Relaxed structures from a DFT study of Ti substituting for Al at the Σ5 (310)[001] symmetric tilt grain boundary in θ-CuAl2

They can include metastable forms and reference structures, such as a clean host or a free molecule. Learned potentials proposed many of the starting structures, and made any amorphous part.

A periodic cell (Al63Cu32Ti), relaxed in r2SCAN:
96
Lattice="12.0028 0 0 0 12.0028 0 0 0 9.5995" pbc="T T T"
Al 2.078 0.959 0
Al 5.118 2.007 0.003
Ti 0.877 3.826 0.009
Al 6.997 3.937 -0.001
Al 11.066 8.063 0.001
Cu 3.089 2.954 1.208
Cu 9.028 2.983 1.205
Cu 0.008 6.034 1.209
Cu 6.024 5.971 1.198
Cu 3.025 8.97 1.195
Cu 9.02 8.994 1.2
Cu 0.038 11.972 1.204
Cu 6.05 11.965 1.197
Al 4.021 0.935 2.403
Al 9.973 0.914 2.414
Al 7.007 2.018 2.412
Al 1.017 2.069 2.386
Al 5.109 3.929 2.409
Al 11.127 3.964 2.389
Al 2.059 5.005 2.367
Al 8.088 5.03 2.392
Al 3.97 6.916 2.41
Al 9.994 6.966 2.406
Al 6.987 8.022 2.401
Al 0.984 8.055 2.41
Al 5.076 9.935 2.398
Al 11.075 9.953 2.414
Al 2.085 11.033 2.392
Al 8.081 11.026 2.402
Cu 0.05 0.027 3.592
Cu 3.076 2.986 3.605
Cu 9.085 2.999 3.593
Cu 0.041 6.021 3.606
Cu 6.049 5.983 3.601
Cu 3.04 8.994 3.599
Cu 9.033 8.986 3.6
Cu 6.042 11.979 3.598
Al 2.098 0.965 4.797
Al 8.093 0.953 4.794
Al 5.125 2.029 4.798
Al 11.133 2.077 4.796
Al 7.031 3.946 4.798
Al 1.054 3.999 4.805
Al 3.999 5.036 4.799
Al 10.025 5.045 4.8
Al 2.088 6.946 4.799
Al 8.097 6.932 4.804
Al 5.073 8.016 4.799
Al 11.09 8.068 4.8
Al 6.987 9.933 4.797
Al 1.002 9.977 4.796
Al 3.984 11.044 4.797
Al 10.005 11.041 4.796
Cu 0.052 0.027 6
Cu 3.076 2.986 5.996
Cu 9.084 2.999 6.001
Cu 0.042 6.02 5.996
Cu 6.048 5.983 5.997
Cu 3.038 8.993 5.995
Cu 9.034 8.989 5.998
Cu 6.044 11.976 5.996
Al 4.019 0.929 7.192
Al 9.973 0.916 7.178
Al 7.009 2.017 7.179
Al 1.016 2.068 7.213
Al 5.107 3.929 7.19
Al 11.126 3.964 7.214
Al 2.054 5.001 7.241
Al 8.087 5.032 7.206
Al 3.972 6.918 7.185
Al 9.992 6.968 7.194
Al 6.989 8.019 7.2
Al 0.985 8.053 7.192
Al 5.077 9.932 7.197
Al 11.077 9.953 7.182
Al 2.083 11.031 7.201
Al 8.081 11.027 7.193
Cu 3.091 2.95 8.391
Cu 9.028 2.982 8.388
Cu 0.004 6.036 8.392
Cu 6.022 5.97 8.402
Cu 3.027 8.969 8.399
Cu 9.022 8.995 8.398
Cu 0.038 11.971 8.387
Cu 6.049 11.967 8.397
Al 8.084 0.939 9.598
Al 10.979 1.918 9.596
Al 3.952 4.992 9.598
Al 10.014 5.028 9.596
Al 2.046 6.898 9.598
Al 8.08 6.934 9.595
Al 5.072 8.015 9.596
Al 0.992 9.943 9.596
Al 6.983 9.928 9.597
Al 3.986 11.031 9.596
Al 9.998 11.028 9.598

A periodic cell (Al111Cu56Ti), relaxed in r2SCAN with the first 28 atoms held:
168
Lattice="9.5995 0 0 -2.3999 9.4891 0 0 0 26.7024" pbc="T T T"
Cu 1.197 1.057 0
Cu 3.603 1.057 0
Cu 5.996 1.057 0
Cu 8.403 1.057 0
Al 0 3.394 0
Al 4.8 3.394 0
Al 2.4 5.23 0
Al 7.2 5.23 0
Al 0 6.384 0
Al 4.8 6.384 0
Al 2.4 8.301 0
Al 7.2 8.301 0
Al 0 8.804 1.514
Al 4.8 8.804 1.514
Al 2.4 2.554 1.641
Al 7.2 2.554 1.641
Cu -1.173 4.744 1.987
Cu 1.174 4.744 1.987
Cu 3.627 4.744 1.987
Cu 5.973 4.744 1.987
Cu -1.173 4.744 24.716
Cu 1.174 4.744 24.716
Cu 3.627 4.744 24.716
Cu 5.973 4.744 24.716
Al 2.4 2.554 25.062
Al 7.2 2.554 25.062
Al 0 8.804 25.188
Al 4.8 8.804 25.188
Al 0 0.732 2.245
Al 4.799 0.729 2.245
Al 2.398 6.95 2.275
Al 7.198 6.949 2.275
Al -0.004 3.116 3.522
Al 4.792 3.116 3.523
Al -0.002 6.304 3.614
Al 4.796 6.305 3.617
Cu -1.2 8.563 3.788
Cu 1.192 8.566 3.791
Cu 3.599 8.566 3.795
Cu 5.99 8.568 3.793
Al 2.395 1.311 4.083
Al 7.197 1.313 4.077
Al 2.395 4.498 4.218
Al 7.197 4.496 4.216
Al 2.389 6.936 5.378
Al 7.18 6.933 5.377
Al -0.008 0.592 5.469
Al 4.792 0.6 5.467
Cu 1.19 2.833 5.742
Cu 3.588 2.837 5.745
Cu 5.99 2.835 5.738
Cu 8.386 2.827 5.741
Al -0.018 5.073 5.997
Al 4.781 5.085 6.006
Al -0.015 8.281 6.047
Al 4.785 8.298 6.063
Al 2.383 1.191 7.291
Al 7.176 1.208 7.317
Al 2.379 4.407 7.366
Al 7.181 4.409 7.351
Cu -1.223 6.649 7.608
Cu 1.174 6.65 7.605
Cu 3.574 6.665 7.619
Cu 5.974 6.657 7.623
Al 2.38 8.898 7.887
Al 7.167 8.889 7.894
Al -0.018 2.554 7.976
Al 4.778 2.559 7.976
Al -0.025 4.998 9.142
Al 4.765 5.004 9.142
Al -0.027 8.18 9.258
Al 4.765 8.197 9.276
Cu 1.174 0.913 9.538
Cu 3.572 0.921 9.54
Cu 8.366 0.946 9.59
Cu 5.971 0.955 9.592
Al 2.373 3.172 9.767
Al 7.17 3.204 9.752
Al 2.365 6.386 9.825
Al 7.179 6.377 9.828
Al 0.019 2.557 11.088
Al 4.723 2.568 11.118
Al 2.359 8.751 11.093
Al 7.176 8.754 11.1
Cu 3.54 4.772 11.346
Cu 8.341 4.745 11.375
Cu 1.195 4.761 11.355
Cu 5.998 4.766 11.365
Al -0.035 6.939 11.68
Al 4.771 6.966 11.713
Al 2.374 0.615 11.803
Al 7.162 0.743 11.863
Al 7.156 6.11 13.35
Al 0.06 1.178 13.354
Al 4.682 1.156 13.355
Ti 2.393 2.977 13.352
Al 7.148 3.193 13.354
Al -0.006 4.241 13.354
Al 4.744 4.344 13.354
Al 2.362 6.035 13.351
Cu 1.178 8.349 13.353
Cu -1.243 8.376 13.352
Cu 3.558 8.457 13.354
Cu 5.97 8.492 13.351
Al 7.163 0.744 14.842
Al 2.37 0.613 14.9
Al -0.039 6.938 15.025
Al 4.771 6.968 14.993
Cu 8.337 4.75 15.33
Cu 5.995 4.77 15.343
Cu 1.193 4.763 15.351
Cu 3.537 4.775 15.36
Al 0.012 2.561 15.617
Al 4.722 2.572 15.591
Al 2.357 8.754 15.615
Al 7.169 8.759 15.603
Al 2.368 3.174 16.941
Al 2.361 6.385 16.882
Al 7.178 6.381 16.878
Al 7.163 3.206 16.956
Cu 8.362 0.949 17.116
Cu 5.967 0.957 17.111
Cu 1.17 0.914 17.163
Cu 3.568 0.923 17.165
Al -0.025 8.183 17.449
Al 4.766 8.202 17.432
Al -0.027 5.001 17.562
Al 4.764 5.005 17.565
Al -0.018 2.557 18.726
Al 4.776 2.561 18.728
Al 2.374 8.9 18.82
Al 7.164 8.891 18.811
Cu -1.224 6.651 19.097
Cu 1.173 6.651 19.101
Cu 3.573 6.668 19.087
Cu 5.973 6.659 19.082
Al 2.383 4.41 19.34
Al 2.381 1.19 19.413
Al 7.173 1.209 19.388
Al 7.18 4.411 19.353
Al 4.786 8.3 20.642
Al -0.022 5.075 20.708
Al 4.779 5.087 20.7
Al -0.014 8.284 20.655
Cu 1.189 2.834 20.959
Cu 3.587 2.837 20.96
Cu 5.99 2.839 20.965
Cu 8.386 2.827 20.962
Al -0.007 0.592 21.234
Al 4.792 0.603 21.237
Al 2.387 6.938 21.327
Al 7.178 6.932 21.327
Al 2.396 4.499 22.484
Al 7.198 4.495 22.488
Al 2.391 1.31 22.619
Al 7.193 1.312 22.624
Cu -1.2 8.562 22.913
Cu 1.192 8.566 22.915
Cu 3.6 8.567 22.908
Cu 5.991 8.568 22.913
Al -0.001 6.304 23.089
Al 4.799 6.307 23.087
Al -0.004 3.12 23.179
Al 4.794 3.119 23.18
Al 2.399 6.949 24.428
Al 7.197 6.947 24.428
Al 0.001 0.733 24.456
Al 4.801 0.729 24.457

A periodic cell (Al111Cu56Ti), relaxed in r2SCAN with the first 28 atoms held:
168
Lattice="9.5995 0 0 -2.3999 9.4891 0 0 0 26.7024" pbc="T T T"
Cu 1.197 1.057 0
Cu 3.603 1.057 0
Cu 5.996 1.057 0
Cu 8.403 1.057 0
Al 0 3.394 0
Al 4.8 3.394 0
Al 2.4 5.23 0
Al 7.2 5.23 0
Al 0 6.384 0
Al 4.8 6.384 0
Al 2.4 8.301 0
Al 7.2 8.301 0
Al 0 8.804 1.514
Al 4.8 8.804 1.514
Al 2.4 2.554 1.641
Al 7.2 2.554 1.641
Cu -1.173 4.744 1.987
Cu 1.174 4.744 1.987
Cu 3.627 4.744 1.987
Cu 5.973 4.744 1.987
Cu -1.173 4.744 24.716
Cu 1.174 4.744 24.716
Cu 3.627 4.744 24.716
Cu 5.973 4.744 24.716
Al 2.4 2.554 25.062
Al 7.2 2.554 25.062
Al 0 8.804 25.188
Al 4.8 8.804 25.188
Al 0 0.735 2.244
Al 4.8 0.735 2.243
Al 2.4 6.952 2.274
Al 7.196 6.951 2.274
Al -0.007 3.119 3.521
Al 4.795 3.117 3.52
Al -0.004 6.31 3.611
Al 4.798 6.31 3.61
Cu -1.202 8.569 3.787
Cu 1.19 8.572 3.786
Cu 3.601 8.571 3.789
Cu 5.991 8.572 3.79
Al 2.395 1.316 4.073
Al 7.195 1.317 4.079
Al 2.396 4.505 4.211
Al 7.194 4.501 4.216
Al 2.385 6.947 5.365
Al 7.182 6.946 5.37
Al -0.008 0.608 5.461
Al 4.791 0.604 5.462
Cu 1.191 2.845 5.729
Cu 3.587 2.84 5.73
Cu 5.991 2.839 5.739
Cu 8.387 2.838 5.742
Al -0.02 5.087 5.997
Al 4.784 5.086 5.992
Al -0.014 8.308 6.045
Al 4.784 8.313 6.051
Al 2.38 1.214 7.291
Al 7.181 1.218 7.317
Al 2.383 4.424 7.338
Al 7.178 4.422 7.352
Cu -1.226 6.677 7.599
Cu 1.175 6.674 7.596
Cu 3.576 6.675 7.592
Cu 5.973 6.673 7.598
Al 2.378 8.91 7.895
Al 7.17 8.914 7.884
Al -0.018 2.568 7.97
Al 4.782 2.562 7.972
Al -0.037 5.021 9.118
Al 4.771 5.012 9.102
Al -0.033 8.201 9.252
Al 4.773 8.2 9.259
Cu 1.181 0.941 9.544
Cu 3.564 0.944 9.546
Cu 5.976 0.948 9.595
Cu 8.368 0.948 9.588
Al 2.368 3.208 9.716
Al 7.167 3.198 9.742
Al 2.365 6.419 9.796
Al 7.173 6.402 9.806
Al 0.013 2.574 11.047
Al 4.715 2.583 11.075
Al 2.373 8.778 11.104
Al 7.173 8.767 11.096
Cu 1.197 4.798 11.329
Cu 3.524 4.801 11.306
Cu 5.981 4.791 11.318
Cu 8.351 4.783 11.347
Al -0.029 6.966 11.688
Al 4.771 6.985 11.7
Al 2.382 0.668 11.829
Al 7.174 0.691 11.864
Al 7.112 3.262 13.018
Al 0.024 1.191 13.338
Al 4.74 1.194 13.347
Al 0.006 4.214 13.318
Al 4.724 4.456 13.317
Al 2.353 6.109 13.341
Al 7.17 6.144 13.347
Cu 3.576 8.484 13.345
Cu 5.968 8.479 13.342
Cu -1.23 8.414 13.355
Cu 1.181 8.418 13.354
Al 2.424 3.058 13.495
Ti 7.179 1.193 14.771
Al 2.379 0.595 14.921
Al -0.023 6.914 14.991
Al 4.763 6.977 14.975
Cu 1.191 4.702 15.329
Cu 6 4.716 15.316
Cu 8.336 4.685 15.296
Cu 3.548 4.728 15.352
Al 4.751 2.501 15.641
Al 2.485 8.855 15.577
Al 7.059 8.85 15.572
Al 0.004 2.481 15.661
Al 2.37 6.406 16.829
Al 7.174 6.395 16.821
Al 2.374 3.145 16.972
Al 7.171 3.164 16.997
Cu 1.188 0.883 17.191
Cu 3.569 0.898 17.191
Cu 5.978 0.93 17.211
Cu 8.373 0.921 17.218
Al -0.017 8.148 17.419
Al 4.775 8.198 17.418
Al -0.036 4.979 17.544
Al 4.78 4.983 17.555
Al -0.013 2.531 18.759
Al 4.783 2.545 18.756
Al 2.375 8.872 18.838
Al 7.177 8.866 18.839
Cu -1.223 6.63 19.068
Cu 1.182 6.627 19.073
Cu 3.578 6.643 19.07
Cu 5.975 6.638 19.063
Al 2.386 4.388 19.332
Al 2.385 1.174 19.441
Al 7.184 4.397 19.362
Al 7.179 1.187 19.453
Al -0.01 8.252 20.65
Al 4.787 8.262 20.65
Al -0.016 5.073 20.699
Al 4.782 5.074 20.696
Cu 1.191 2.826 20.972
Cu 3.59 2.825 20.971
Cu 5.992 2.835 20.99
Cu 8.39 2.829 20.99
Al -0.005 0.587 21.248
Al 4.796 0.591 21.252
Al 2.386 6.92 21.318
Al 7.186 6.929 21.314
Al 2.398 4.493 22.487
Al 7.198 4.496 22.495
Al 2.394 1.295 22.626
Al 7.194 1.298 22.634
Cu -1.198 8.553 22.91
Cu 1.194 8.553 22.915
Cu 3.602 8.552 22.916
Cu 5.993 8.554 22.917
Al 0.002 6.298 23.083
Al 4.799 6.299 23.082
Al 0 3.113 23.192
Al 4.792 3.114 23.19
Al 2.398 6.943 24.43
Al 7.198 6.945 24.429
Al 0.002 0.724 24.457
Al 4.802 0.723 24.458

A periodic cell (Al111Cu56Ti), relaxed in r2SCAN with the first 28 atoms held:
168
Lattice="9.5995 0 0 -2.3999 9.4891 0 0 0 26.7024" pbc="T T T"
Cu 1.197 1.057 0
Cu 3.603 1.057 0
Cu 5.996 1.057 0
Cu 8.403 1.057 0
Al 0 3.394 0
Al 4.8 3.394 0
Al 2.4 5.23 0
Al 7.2 5.23 0
Al 0 6.384 0
Al 4.8 6.384 0
Al 2.4 8.301 0
Al 7.2 8.301 0
Al 0 8.804 1.514
Al 4.8 8.804 1.514
Al 2.4 2.554 1.641
Al 7.2 2.554 1.641
Cu -1.173 4.744 1.987
Cu 1.174 4.744 1.987
Cu 3.627 4.744 1.987
Cu 5.973 4.744 1.987
Cu -1.173 4.744 24.716
Cu 1.174 4.744 24.716
Cu 3.627 4.744 24.716
Cu 5.973 4.744 24.716
Al 2.4 2.554 25.062
Al 7.2 2.554 25.062
Al 0 8.804 25.188
Al 4.8 8.804 25.188
Al 0 0.73 2.244
Al 4.8 0.732 2.248
Al 2.398 6.949 2.275
Al 7.201 6.948 2.275
Al -0.005 3.115 3.52
Al 4.794 3.116 3.52
Al -0.001 6.302 3.622
Al 4.798 6.303 3.621
Cu -1.198 8.562 3.789
Cu 1.192 8.564 3.793
Cu 3.6 8.562 3.79
Cu 5.993 8.562 3.789
Al 2.398 1.306 4.081
Al 7.197 1.305 4.08
Al 2.396 4.5 4.218
Al 7.195 4.495 4.216
Al 2.384 6.933 5.385
Al 7.185 6.93 5.377
Al -0.004 0.591 5.468
Al 4.793 0.592 5.471
Cu 1.193 2.831 5.73
Cu 3.59 2.828 5.736
Cu 5.991 2.829 5.736
Cu 8.39 2.828 5.734
Al -0.014 5.074 6.008
Al 4.785 5.078 6.006
Al 4.789 8.279 6.048
Al -0.017 8.276 6.054
Al 2.376 1.19 7.287
Al 7.188 1.188 7.29
Al 2.384 4.407 7.342
Al 7.183 4.409 7.343
Cu -1.223 6.65 7.62
Cu 1.176 6.648 7.63
Cu 3.577 6.655 7.627
Cu 5.976 6.655 7.62
Al 2.372 8.879 7.896
Al 7.181 8.883 7.893
Al -0.017 2.528 7.968
Al 4.782 2.544 7.975
Al -0.024 4.97 9.143
Al 4.768 4.986 9.137
Al -0.021 8.154 9.297
Al 4.766 8.177 9.276
Cu 1.184 0.894 9.568
Cu 3.566 0.908 9.55
Cu 5.979 0.918 9.553
Cu 8.365 0.906 9.566
Al 2.373 3.168 9.705
Al 7.173 3.181 9.705
Al 7.185 6.348 9.834
Al 2.357 6.373 9.855
Al 4.766 2.567 11.029
Al -0.029 2.478 11.074
Al 7.171 8.719 11.104
Al 2.369 8.755 11.131
Cu 3.54 4.742 11.345
Cu 1.199 4.664 11.376
Cu 8.339 4.669 11.382
Cu 5.996 4.75 11.351
Al -0.033 6.843 11.726
Al 4.774 6.899 11.705
Al 2.378 0.611 11.849
Al 7.166 0.606 11.845
Al -0.026 1.091 13.353
Ti 4.769 1.214 13.361
Al 2.423 3.018 13.363
Al 7.117 3.015 13.359
Al -0.03 4.101 13.353
Al 4.767 4.189 13.355
Al 2.379 6.005 13.351
Al 7.156 6.018 13.351
Cu -1.235 8.348 13.352
Cu 1.168 8.322 13.352
Cu 3.566 8.328 13.353
Cu 5.976 8.356 13.354
Al 2.374 0.603 14.858
Al 7.166 0.601 14.865
Al -0.037 6.843 14.979
Al 4.769 6.898 15.001
Cu 1.195 4.665 15.331
Cu 8.336 4.671 15.323
Cu 3.534 4.748 15.361
Cu 5.994 4.754 15.356
Al -0.03 2.479 15.63
Al 7.17 8.721 15.604
Al 2.364 8.754 15.577
Al 4.762 2.579 15.686
Al 7.184 6.35 16.872
Al 2.354 6.372 16.854
Al 2.365 3.169 17.002
Al 7.167 3.183 17.005
Cu 1.18 0.897 17.137
Cu 5.975 0.919 17.15
Cu 8.361 0.908 17.14
Cu 3.561 0.91 17.151
Al -0.022 8.157 17.407
Al 4.764 8.181 17.433
Al -0.028 4.972 17.564
Al 4.763 4.988 17.569
Al -0.02 2.53 18.736
Al 4.781 2.544 18.729
Al 2.365 8.879 18.806
Al 7.176 8.884 18.812
Cu 1.173 6.649 19.076
Cu -1.225 6.654 19.085
Cu 3.574 6.658 19.08
Cu 5.973 6.655 19.086
Al 2.371 1.191 19.416
Al 7.184 1.187 19.416
Al 2.381 4.41 19.362
Al 7.182 4.412 19.365
Al -0.015 8.28 20.648
Al -0.018 5.074 20.695
Al 4.778 5.08 20.701
Al 4.787 8.28 20.657
Cu 1.19 2.832 20.974
Cu 3.587 2.827 20.963
Cu 5.989 2.83 20.967
Cu 8.387 2.827 20.971
Al -0.006 0.592 21.236
Al 4.794 0.593 21.232
Al 2.383 6.933 21.32
Al 7.183 6.93 21.327
Al 2.396 4.497 22.486
Al 7.195 4.495 22.488
Al 2.395 1.305 22.621
Al 7.193 1.305 22.624
Cu -1.198 8.562 22.912
Cu 1.192 8.564 22.912
Cu 3.6 8.561 22.912
Cu 5.994 8.562 22.917
Al 0.001 6.302 23.079
Al 4.8 6.302 23.079
Al -0.006 3.114 23.185
Al 4.793 3.119 23.182
Al 2.398 6.948 24.428
Al 7.201 6.947 24.428
Al -0.001 0.726 24.459
Al 4.802 0.729 24.455

A periodic cell (Al111Cu56Ti), relaxed in r2SCAN with the first 28 atoms held:
168
Lattice="9.5995 0 0 -2.3999 9.4891 0 0 0 26.7024" pbc="T T T"
Cu 1.197 1.057 0
Cu 3.603 1.057 0
Cu 5.996 1.057 0
Cu 8.403 1.057 0
Al 0 3.394 0
Al 4.8 3.394 0
Al 2.4 5.23 0
Al 7.2 5.23 0
Al 0 6.384 0
Al 4.8 6.384 0
Al 2.4 8.301 0
Al 7.2 8.301 0
Al 0 8.804 1.514
Al 4.8 8.804 1.514
Al 2.4 2.554 1.641
Al 7.2 2.554 1.641
Cu -1.173 4.744 1.987
Cu 1.174 4.744 1.987
Cu 3.627 4.744 1.987
Cu 5.973 4.744 1.987
Cu -1.173 4.744 24.716
Cu 1.174 4.744 24.716
Cu 3.627 4.744 24.716
Cu 5.973 4.744 24.716
Al 2.4 2.554 25.062
Al 7.2 2.554 25.062
Al 0 8.804 25.188
Al 4.8 8.804 25.188
Al 0 0.728 2.247
Al 4.799 0.728 2.246
Al 2.401 6.947 2.275
Al 7.197 6.948 2.275
Al -0.004 3.117 3.518
Al 4.795 3.116 3.52
Al -0.003 6.302 3.617
Al 4.796 6.299 3.623
Cu -1.201 8.561 3.79
Cu 1.193 8.56 3.792
Cu 3.602 8.56 3.796
Cu 5.991 8.564 3.794
Al 2.398 1.308 4.076
Al 7.196 1.311 4.079
Al 2.397 4.499 4.218
Al 7.197 4.5 4.217
Al 2.388 6.935 5.392
Al 7.186 6.934 5.383
Al -0.004 0.595 5.464
Al 4.791 0.592 5.469
Cu 1.191 2.832 5.73
Cu 3.589 2.826 5.735
Cu 5.991 2.83 5.738
Cu 8.391 2.831 5.736
Al -0.014 5.082 6.003
Al 4.784 5.081 6.01
Al -0.01 8.282 6.051
Al 4.785 8.291 6.062
Al 2.384 1.194 7.296
Al 7.178 1.203 7.307
Al 2.383 4.415 7.341
Al 7.183 4.423 7.336
Cu -1.218 6.665 7.612
Cu 1.178 6.659 7.636
Cu 3.576 6.662 7.64
Cu 5.974 6.663 7.617
Al 2.379 8.892 7.895
Al 7.171 8.888 7.902
Al 4.783 2.542 7.972
Al -0.019 2.552 7.97
Al -0.035 4.993 9.125
Al 4.779 4.987 9.125
Al -0.038 8.158 9.316
Al 4.78 8.168 9.322
Cu 1.177 0.922 9.548
Cu 3.571 0.902 9.563
Cu 5.973 0.92 9.576
Cu 8.365 0.938 9.56
Al 2.372 3.171 9.709
Al 7.168 3.189 9.716
Al 7.174 6.4 9.83
Al 2.373 6.384 9.871
Al -0.034 2.56 11.061
Al 4.772 2.568 11.057
Al 7.168 8.784 11.112
Al 2.367 8.758 11.151
Cu 1.19 4.732 11.323
Cu 3.545 4.732 11.323
Cu 6.001 4.769 11.344
Cu 8.332 4.757 11.343
Al 2.363 0.779 11.835
Al 7.175 0.784 11.848
Al 0.006 6.947 11.784
Al 4.723 6.953 11.777
Al -0.023 1.263 13.355
Al 4.753 1.287 13.354
Al 2.365 3.208 13.358
Al 7.17 3.225 13.359
Al 4.749 4.45 13.354
Al -0.017 4.451 13.354
Ti 2.367 6.135 13.355
Al 7.161 6.172 13.35
Cu -1.244 8.511 13.354
Cu 5.971 8.513 13.354
Cu 1.156 8.56 13.353
Cu 3.575 8.558 13.352
Al 2.362 0.778 14.871
Al 7.173 0.783 14.86
Al 0.005 6.946 14.923
Al 4.725 6.953 14.931
Cu 1.188 4.732 15.386
Cu 3.544 4.734 15.386
Cu 5.999 4.771 15.365
Cu 8.33 4.761 15.363
Al -0.038 2.563 15.646
Al 4.771 2.569 15.647
Al 2.362 8.761 15.556
Al 7.166 8.787 15.595
Al 2.37 6.38 16.838
Al 7.17 6.399 16.877
Al 2.369 3.171 17
Al 7.165 3.191 16.992
Cu 3.568 0.905 17.143
Cu 5.971 0.919 17.128
Cu 8.363 0.94 17.148
Cu 1.175 0.922 17.155
Al -0.036 8.162 17.388
Al 4.781 8.171 17.386
Al -0.041 4.992 17.582
Al 4.776 4.989 17.585
Al 4.781 2.544 18.732
Al -0.02 2.552 18.735
Al 2.375 8.892 18.81
Al 7.169 8.891 18.806
Cu -1.22 6.668 19.094
Cu 1.175 6.658 19.069
Cu 3.574 6.665 19.068
Cu 5.972 6.665 19.09
Al 2.38 1.196 19.407
Al 7.177 1.202 19.4
Al 2.384 4.415 19.364
Al 7.182 4.425 19.369
Al 4.784 8.292 20.645
Al -0.018 5.081 20.701
Al 4.779 5.079 20.694
Al -0.011 8.284 20.652
Cu 1.19 2.833 20.973
Cu 3.587 2.825 20.969
Cu 5.989 2.831 20.966
Cu 8.389 2.832 20.969
Al -0.005 0.596 21.242
Al 4.793 0.593 21.234
Al 2.385 6.934 21.314
Al 7.182 6.934 21.322
Al 2.397 4.5 22.485
Al 7.196 4.5 22.485
Al 2.393 1.306 22.627
Al 7.191 1.308 22.622
Cu -1.2 8.56 22.913
Cu 1.193 8.561 22.911
Cu 3.602 8.559 22.907
Cu 5.991 8.563 22.913
Al 0.001 6.303 23.083
Al 4.799 6.3 23.079
Al -0.005 3.118 23.185
Al 4.795 3.116 23.183
Al 2.399 6.947 24.428
Al 7.198 6.946 24.428
Al 0.002 0.726 24.456
Al 4.8 0.724 24.456

A periodic cell (Al111Cu56Ti), relaxed in r2SCAN with the first 28 atoms held:
168
Lattice="9.5995 0 0 -2.3999 9.4891 0 0 0 26.7024" pbc="T T T"
Cu 1.197 1.057 0
Cu 3.603 1.057 0
Cu 5.996 1.057 0
Cu 8.403 1.057 0
Al 0 3.394 0
Al 4.8 3.394 0
Al 2.4 5.23 0
Al 7.2 5.23 0
Al 0 6.384 0
Al 4.8 6.384 0
Al 2.4 8.301 0
Al 7.2 8.301 0
Al 0 8.804 1.514
Al 4.8 8.804 1.514
Al 2.4 2.554 1.641
Al 7.2 2.554 1.641
Cu -1.173 4.744 1.987
Cu 1.174 4.744 1.987
Cu 3.627 4.744 1.987
Cu 5.973 4.744 1.987
Cu -1.173 4.744 24.716
Cu 1.174 4.744 24.716
Cu 3.627 4.744 24.716
Cu 5.973 4.744 24.716
Al 2.4 2.554 25.062
Al 7.2 2.554 25.062
Al 0 8.804 25.188
Al 4.8 8.804 25.188
Al -0.001 0.724 2.243
Al 4.801 0.731 2.249
Al 2.4 6.942 2.268
Al 7.195 6.944 2.272
Al -0.006 3.107 3.508
Al 4.796 3.115 3.535
Al -0.001 6.294 3.616
Al 4.795 6.289 3.624
Cu 3.6 8.545 3.787
Cu 5.99 8.549 3.79
Cu -1.199 8.552 3.781
Cu 1.191 8.553 3.78
Al 2.402 1.298 4.076
Al 7.191 1.298 4.077
Al 2.4 4.481 4.214
Al 7.194 4.487 4.222
Al -0.007 0.587 5.445
Al 2.388 6.912 5.376
Al 7.181 6.92 5.382
Al 4.794 0.58 5.454
Cu 1.19 2.821 5.712
Cu 8.389 2.816 5.721
Cu 3.591 2.814 5.762
Cu 5.989 2.816 5.763
Al -0.021 5.057 6.002
Al 4.787 5.053 6.012
Al 4.786 8.238 6.049
Al -0.018 8.261 6.034
Al 2.367 1.171 7.258
Al 7.196 1.158 7.262
Al 2.353 4.382 7.354
Al 7.207 4.389 7.365
Cu 1.173 6.631 7.595
Cu 3.58 6.594 7.629
Cu 5.971 6.616 7.638
Cu -1.221 6.65 7.603
Al 2.387 8.841 7.848
Al 7.169 8.865 7.86
Al 4.786 2.527 8.015
Al -0.02 2.56 7.956
Al -0.028 4.994 9.14
Al 4.77 4.953 9.187
Al -0.035 8.174 9.235
Al 4.777 8.159 9.26
Cu 1.174 0.928 9.509
Cu 3.558 0.88 9.482
Cu 5.992 0.871 9.49
Cu 8.375 0.922 9.518
Al 2.381 3.193 9.761
Al 7.162 3.195 9.758
Al 7.199 6.439 9.839
Al 2.348 6.462 9.839
Al -0.029 2.585 11
Ti 4.771 2.545 11.08
Al 7.175 8.832 11.102
Al 2.372 8.863 11.143
Cu 1.182 4.816 11.372
Cu 8.352 4.804 11.378
Cu 3.524 4.865 11.367
Cu 6.011 4.861 11.372
Al -0.026 6.999 11.722
Al 2.412 0.738 11.774
Al 7.13 0.754 11.789
Al 4.759 7.022 11.766
Al 2.468 3.121 13.12
Al 7.064 3.135 13.16
Al -0.016 1.271 13.331
Al -0.028 4.123 13.342
Al 4.761 4.369 13.344
Cu -1.232 8.515 13.335
Cu 5.965 8.552 13.349
Al 4.76 1.243 13.388
Al 2.359 6.149 13.368
Al 7.171 6.165 13.355
Cu 1.171 8.46 13.376
Cu 3.566 8.492 13.399
Al 2.381 0.762 14.875
Al 7.154 0.795 14.874
Al -0.049 6.976 14.98
Al 4.784 6.983 14.989
Cu 1.183 4.787 15.322
Cu 3.534 4.78 15.345
Cu 5.997 4.788 15.336
Cu 8.349 4.788 15.311
Al 2.366 8.811 15.621
Al 7.165 8.833 15.584
Al -0.032 2.578 15.659
Al 4.769 2.595 15.659
Al 7.167 6.427 16.847
Al 2.373 6.406 16.866
Al 2.36 3.227 16.976
Al 7.174 3.235 16.968
Cu 1.178 0.964 17.142
Cu 8.36 0.966 17.143
Cu 3.566 0.962 17.166
Cu 5.971 0.965 17.165
Al -0.024 8.214 17.423
Al 4.768 8.222 17.435
Al -0.035 5.034 17.56
Al 4.774 5.035 17.562
Al -0.019 2.59 18.733
Al 4.778 2.596 18.735
Al 2.367 8.922 18.824
Al 7.173 8.93 18.815
Cu -1.225 6.694 19.077
Cu 1.173 6.683 19.082
Cu 3.578 6.689 19.089
Cu 5.976 6.689 19.081
Al 2.379 1.228 19.409
Al 7.179 1.229 19.409
Al 2.383 4.439 19.357
Al 7.185 4.441 19.354
Al 4.788 8.314 20.649
Al -0.02 5.102 20.692
Al 4.783 5.103 20.698
Al -0.013 8.312 20.651
Cu 1.192 2.856 20.97
Cu 3.588 2.853 20.968
Cu 5.991 2.858 20.969
Cu 8.388 2.854 20.965
Al -0.005 0.616 21.238
Al 4.796 0.618 21.244
Al 2.384 6.954 21.321
Al 7.186 6.95 21.318
Al 2.397 4.516 22.485
Al 7.197 4.515 22.486
Al 2.393 1.321 22.62
Al 7.195 1.323 22.62
Cu -1.199 8.572 22.91
Cu 1.193 8.575 22.916
Cu 3.603 8.575 22.91
Cu 5.993 8.576 22.912
Al 0.001 6.311 23.083
Al 4.8 6.313 23.087
Al -0.006 3.124 23.18
Al 4.795 3.125 23.182
Al 2.401 6.953 24.429
Al 7.198 6.952 24.428
Al 0.002 0.734 24.458
Al 4.802 0.735 24.458
